Relaxed structures: ZnGeO3

In ZnGeO3, one Ge atom in 8 was replaced by Co or Cu. All runs used one cell of 40 atoms, in which the atoms and the lattice relaxed.

Co substituting for Ge in ZnGeO3 (Pnma), 1 in 8, spin-polarized, relaxed in r2SCAN (doubtful: the run may have ended in a false, metastable or unconverged electronic or spin state):
40
Lattice="-5.0839 0.0075 5.006 5.0765 -0.0152 4.9986 -0.0164 7.33 -0.0057" pbc="T T T"
Co 0 0 0
Ge -0.008 3.665 -0.003
O 0.292 5.425 0.577
O -0.984 0.449 1.615
O -1.005 3.182 1.567
Ge -2.542 0.004 2.503
Ge 2.538 -0.008 2.499
Zn 0.197 1.835 2.484
Ge -2.55 3.669 2.5
Ge 2.53 3.657 2.496
Zn -0.199 5.491 2.504
O -2.875 1.842 3.07
O 2.251 1.826 3.085
O 0.948 4.091 3.41
O 0.919 6.895 3.397
O -1.583 4.105 4.083
O 3.502 4.149 4.054
O -1.615 6.904 4.103
O 3.463 6.887 4.052
O -0.314 1.829 4.441
Ge -0.004 -0.004 5.002
Zn -2.356 1.826 5.012
Zn 2.756 1.823 5.037
Ge -0.012 3.661 4.999
Zn -2.779 5.499 4.961
Zn 2.332 5.497 4.987
O 0.29 5.494 5.558
O -3.486 0.436 5.947
O 1.591 0.418 5.896
O -3.526 3.173 5.945
O 1.559 3.218 5.916
O -0.943 0.427 6.602
O -0.972 3.232 6.589
O -2.274 5.497 6.914
O 2.852 5.48 6.929
Zn 0.176 1.831 7.495
Zn -0.221 5.487 7.515
O 0.981 4.14 8.432
O 0.96 6.873 8.384
O -0.315 1.897 9.422

Co substituting for Ge in ZnGeO3 (Pnma), 1 in 8, spin-polarized, relaxed in PBEsol (doubtful):
40
Lattice="-5.0585 -0.0086 5.0056 5.0565 0.004 5.0036 0.0092 7.3297 -0.0034" pbc="T T T"
Co 0 0 0
Ge 0.005 3.665 -0.002
O 0.336 5.502 0.567
O -0.941 0.45 1.581
O -0.948 3.224 1.593
Ge -2.529 -0.004 2.503
Ge 2.528 0.002 2.502
Zn 0.195 1.827 2.47
Ge -2.525 3.661 2.501
Ge 2.533 3.667 2.5
Zn -0.182 5.508 2.489
O -2.838 1.824 3.07
O 2.207 1.831 3.07
O 0.96 4.124 3.414
O 0.968 6.876 3.416
O -1.579 4.112 4.098
O 3.492 4.12 4.083
O -1.568 6.878 4.086
O 3.496 6.886 4.107
O -0.314 1.827 4.425
Ge -0.001 -0.002 5.005
Zn -2.339 1.827 5.016
Zn 2.749 1.814 5.023
Ge 0.004 3.663 5.003
Zn -2.741 5.512 4.983
Zn 2.346 5.498 4.99
O 0.321 5.498 5.581
O -3.489 0.439 5.898
O 1.575 0.448 5.92
O -3.485 3.205 5.923
O 1.587 3.213 5.908
O -0.96 0.449 6.589
O -0.952 3.201 6.591
O -2.2 5.494 6.936
O 2.845 5.501 6.935
Zn 0.189 1.817 7.517
Zn -0.188 5.498 7.536
O 0.955 4.101 8.413
O 0.949 6.875 8.425
O -0.329 1.823 9.439

Co substituting for Ge in ZnGeO3 (Pnma), 1 in 8, spin-polarized, relaxed in r2SCAN+rVV10 (doubtful: the run may have ended in a false, metastable or unconverged electronic or spin state):
40
Lattice="-5.0731 0.0069 4.9928 5.0664 -0.0139 4.9861 -0.015 7.3074 -0.0052" pbc="T T T"
Co 0 0 0
Ge -0.008 3.654 -0.003
O 0.29 5.411 0.578
O -0.98 0.448 1.611
O -1 3.171 1.563
Ge -2.537 0.003 2.496
Ge 2.533 -0.007 2.493
Zn 0.202 1.829 2.475
Ge 2.526 3.647 2.49
Ge -2.544 3.657 2.494
Zn -0.203 5.475 2.5
O -2.867 1.837 3.064
O 2.248 1.821 3.078
O 0.946 4.08 3.401
O 0.918 6.874 3.389
O 3.495 4.137 4.045
O 3.456 6.864 4.043
O -1.58 4.093 4.074
O -1.611 6.881 4.092
O -0.312 1.823 4.428
Zn -2.778 5.483 4.947
Ge -0.003 -0.004 4.989
Zn -2.346 1.82 5.001
Zn 2.756 1.817 5.026
Ge -0.011 3.65 4.987
Zn 2.324 5.48 4.972
O 0.29 5.477 5.546
O -3.478 0.436 5.931
O 1.589 0.42 5.881
O -3.517 3.163 5.928
O 1.558 3.207 5.9
O -0.94 0.426 6.585
O -0.968 3.22 6.572
O -2.269 5.479 6.895
O 2.845 5.464 6.91
Zn 0.181 1.825 7.474
Zn -0.224 5.472 7.499
O 0.979 4.129 8.41
O 0.959 6.853 8.363
O -0.312 1.889 9.395

Co substituting for Ge in ZnGeO3 (Pnma), 1 in 8, spin-polarized, relaxed in HSE06 (doubtful):
40
Lattice="-5.0608 -0.0115 4.9877 5.0578 0.0098 4.9846 0.0153 7.2939 -0.0013" pbc="T T T"
Co 0 0 0
Ge 0.008 3.647 -0.001
O 0.307 5.483 0.562
O -0.955 0.438 1.563
O -0.955 3.219 1.571
Ge -2.53 -0.006 2.494
Ge 2.529 0.005 2.492
Zn 0.198 1.82 2.458
Ge -2.523 3.641 2.493
Ge 2.537 3.652 2.492
Zn -0.18 5.487 2.499
O 2.24 1.824 3.049
O -2.806 1.813 3.051
O 0.974 4.091 3.415
O 0.996 6.853 3.426
O -1.565 4.079 4.068
O 3.506 4.086 4.059
O -1.542 6.85 4.051
O 3.52 6.863 4.079
O -0.282 1.819 4.42
Ge -0.002 -0.001 4.986
Zn -2.338 1.818 5.004
Zn 2.746 1.807 5.011
Ge 0.006 3.646 4.986
Zn -2.734 5.485 4.96
Zn 2.35 5.475 4.967
O 0.295 5.473 5.551
O -3.508 0.429 5.892
O 1.555 0.442 5.92
O -3.494 3.206 5.912
O 1.577 3.213 5.903
O -0.984 0.439 6.545
O -0.961 3.201 6.556
O -2.228 5.468 6.922
O 2.819 5.479 6.92
Zn 0.193 1.805 7.472
Zn -0.186 5.472 7.513
O 0.967 4.073 8.4
O 0.968 6.854 8.408
O -0.294 1.81 9.409

Cu substituting for Ge in ZnGeO3 (Pnma), 1 in 8, spin-polarized, relaxed in r2SCAN:
40
Lattice="-5.0662 -0.0124 4.994 5.062 -0.0103 4.9898 0.0016 7.3499 -0.0167" pbc="T T T"
Cu 0 0 0
Ge 0.001 3.675 -0.008
O 0.343 5.432 0.587
O -0.986 0.501 1.59
O -0.973 3.236 1.581
Ge -2.533 -0.006 2.497
Ge 2.531 -0.005 2.495
Zn 0.208 1.848 2.454
Ge -2.532 3.669 2.489
Ge 2.532 3.67 2.487
Zn -0.192 5.502 2.495
O -2.843 1.819 3.065
O 2.231 1.828 3.065
O 0.962 4.112 3.409
O 0.979 6.88 3.406
O 3.505 4.156 4.04
O -1.549 6.889 4.049
O -1.581 4.11 4.076
O 3.48 6.89 4.062
O -0.3 1.824 4.414
Zn -2.759 5.538 4.941
Ge -0.002 -0.011 4.992
Zn -2.333 1.831 5.006
Zn 2.757 1.79 5.026
Ge -0.001 3.664 4.984
Zn 2.33 5.497 4.961
O 0.297 5.503 5.553
O -3.483 0.438 5.905
O 1.547 0.438 5.918
O -3.507 3.171 5.927
O 1.578 3.217 5.891
O -0.981 0.447 6.561
O -0.965 3.215 6.558
O -2.234 5.499 6.902
O 2.841 5.508 6.902
Zn 0.19 1.825 7.472
Zn -0.211 5.48 7.513
O 0.97 4.091 8.386
O 0.983 6.826 8.377
O -0.346 1.895 9.38

Cu substituting for Ge in ZnGeO3 (Pnma), 1 in 8, spin-polarized, relaxed in PBEsol:
40
Lattice="-5.0688 -0.0144 5.0104 5.0612 -0.0082 5.0027 0.0045 7.3745 -0.0166" pbc="T T T"
Cu 0 0 0
Ge 0.002 3.687 -0.008
O 0.365 5.449 0.594
O -0.99 0.522 1.591
O -0.961 3.244 1.598
Ge -2.534 -0.007 2.505
Ge 2.531 -0.004 2.501
Zn 0.209 1.848 2.463
Ge -2.532 3.68 2.497
Ge 2.533 3.683 2.493
Zn -0.188 5.516 2.496
O -2.866 1.824 3.081
O 2.214 1.836 3.082
O 0.957 4.137 3.414
O 0.972 6.895 3.408
O -1.591 4.131 4.098
O 3.501 4.182 4.057
O -1.554 6.907 4.07
O 3.483 6.903 4.076
O -0.319 1.831 4.42
Ge -0.004 -0.011 5.007
Zn -2.335 1.832 5.019
Zn 2.756 1.792 5.041
Ge -0.002 3.676 4.998
Zn 2.332 5.52 4.977
Zn -2.759 5.56 4.956
O 0.316 5.521 5.577
O -3.487 0.449 5.92
O 1.55 0.445 5.927
O -3.504 3.17 5.94
O 1.588 3.221 5.899
O -0.975 0.457 6.589
O -0.96 3.215 6.582
O -2.217 5.516 6.915
O 2.863 5.528 6.916
Zn 0.185 1.835 7.501
Zn -0.212 5.504 7.534
O 0.958 4.108 8.399
O 0.987 6.83 8.406
O -0.368 1.903 9.403

Cu substituting for Ge in ZnGeO3 (Pnma), 1 in 8, spin-polarized, relaxed in r2SCAN+rVV10:
40
Lattice="-5.0564 -0.0133 4.9814 5.0515 -0.0088 4.9765 0.0033 7.3261 -0.0163" pbc="T T T"
Cu 0 0 0
Ge 0.002 3.663 -0.008
O 0.341 5.418 0.587
O -0.981 0.498 1.586
O -0.969 3.225 1.578
Zn 0.212 1.841 2.445
Ge -2.528 -0.007 2.491
Ge 2.526 -0.004 2.488
Ge -2.527 3.656 2.483
Ge 2.527 3.659 2.48
Zn -0.195 5.486 2.49
O -2.834 1.813 3.058
O 2.229 1.823 3.059
O 0.959 4.101 3.399
O 0.979 6.857 3.399
O 3.497 4.144 4.031
O -1.546 6.865 4.039
O -1.578 4.098 4.067
O 3.475 6.867 4.053
O -0.297 1.818 4.4
Zn -2.757 5.519 4.927
Zn 2.322 5.479 4.946
Ge -0.002 -0.011 4.979
Zn -2.323 1.825 4.996
Zn 2.756 1.785 5.015
Ge -0.001 3.652 4.971
O 0.295 5.486 5.541
O -3.477 0.437 5.888
O 1.544 0.439 5.903
O -3.498 3.16 5.911
O 1.577 3.206 5.874
O -0.981 0.447 6.543
O -0.961 3.203 6.542
O -2.23 5.481 6.883
O 2.833 5.491 6.883
Zn 0.194 1.818 7.451
Zn -0.214 5.463 7.497
O 0.967 4.079 8.364
O 0.979 6.806 8.356
O -0.343 1.886 9.355

Cu substituting for Ge in ZnGeO3 (Pnma), 1 in 8, spin-polarized, relaxed in HSE06:
40
Lattice="-5.0585 -0.017 4.9871 5.0596 -0.0128 4.9883 0.0031 7.3461 -0.0219" pbc="T T T"
Cu 0 0 0
Ge 0.002 3.673 -0.011
O 0.337 5.429 0.578
O -0.967 0.482 1.574
O -0.977 3.239 1.57
Ge -2.529 -0.009 2.494
Ge 2.53 -0.006 2.494
Zn 0.207 1.856 2.45
Ge -2.528 3.665 2.483
Ge 2.531 3.667 2.483
Zn -0.187 5.5 2.494
O -2.823 1.812 3.049
O 2.237 1.82 3.05
O 0.964 4.097 3.405
O 0.997 6.874 3.412
O 3.506 4.147 4.031
O -1.54 6.885 4.027
O -1.572 4.098 4.065
O 3.494 6.9 4.066
O -0.286 1.818 4.416
Zn -2.745 5.527 4.937
Ge 0.001 -0.015 4.988
Zn -2.329 1.828 4.995
Zn 2.749 1.79 5.017
Ge 0.002 3.658 4.977
Zn 2.334 5.488 4.958
O 0.291 5.498 5.538
O -3.489 0.416 5.888
O 1.544 0.431 5.927
O -3.501 3.169 5.923
O 1.576 3.219 5.889
O -0.993 0.442 6.541
O -0.96 3.22 6.548
O -2.233 5.496 6.903
O 2.827 5.505 6.904
Zn 0.191 1.817 7.46
Zn -0.203 5.46 7.503
O 0.981 4.078 8.384
O 0.971 6.834 8.38
O -0.333 1.887 9.375

Cu substituting for Ge in ZnGeO3 (Pnma), 1 in 8, spin-polarized, relaxed in HISS:
40
Lattice="-5.0203 -0.0172 4.9515 5.0248 -0.0124 4.9562 0.0034 7.3006 -0.0217" pbc="T T T"
Cu 0 0 0
Ge 0.002 3.65 -0.011
O 0.332 5.399 0.569
O -0.945 0.462 1.56
O -0.968 3.222 1.559
Zn 0.196 1.845 2.439
Ge -2.51 -0.009 2.476
Ge 2.512 -0.006 2.478
Ge -2.508 3.642 2.465
Ge 2.514 3.644 2.467
Zn -0.175 5.47 2.473
O -2.794 1.8 3.02
O 2.221 1.807 3.021
O 0.957 4.066 3.38
O 0.994 6.837 3.39
O -1.558 4.069 4.036
O 3.478 4.112 4.009
O -1.529 6.846 3.997
O 3.475 6.868 4.048
O -0.28 1.806 4.392
Ge 0.004 3.636 4.943
Zn -2.711 5.487 4.912
Zn 2.331 5.456 4.931
Ge 0.002 -0.015 4.954
Zn -2.323 1.815 4.955
Zn 2.719 1.784 4.974
O 0.288 5.465 5.494
O -3.467 0.403 5.838
O 1.565 3.202 5.85
O 1.537 0.425 5.889
O -3.47 3.159 5.877
O -0.986 0.434 6.496
O -0.949 3.205 6.506
O -2.213 5.464 6.865
O 2.802 5.471 6.866
Zn 0.183 1.801 7.413
Zn -0.188 5.426 7.447
O 0.976 4.049 8.327
O 0.953 6.809 8.326
O -0.324 1.873 9.317
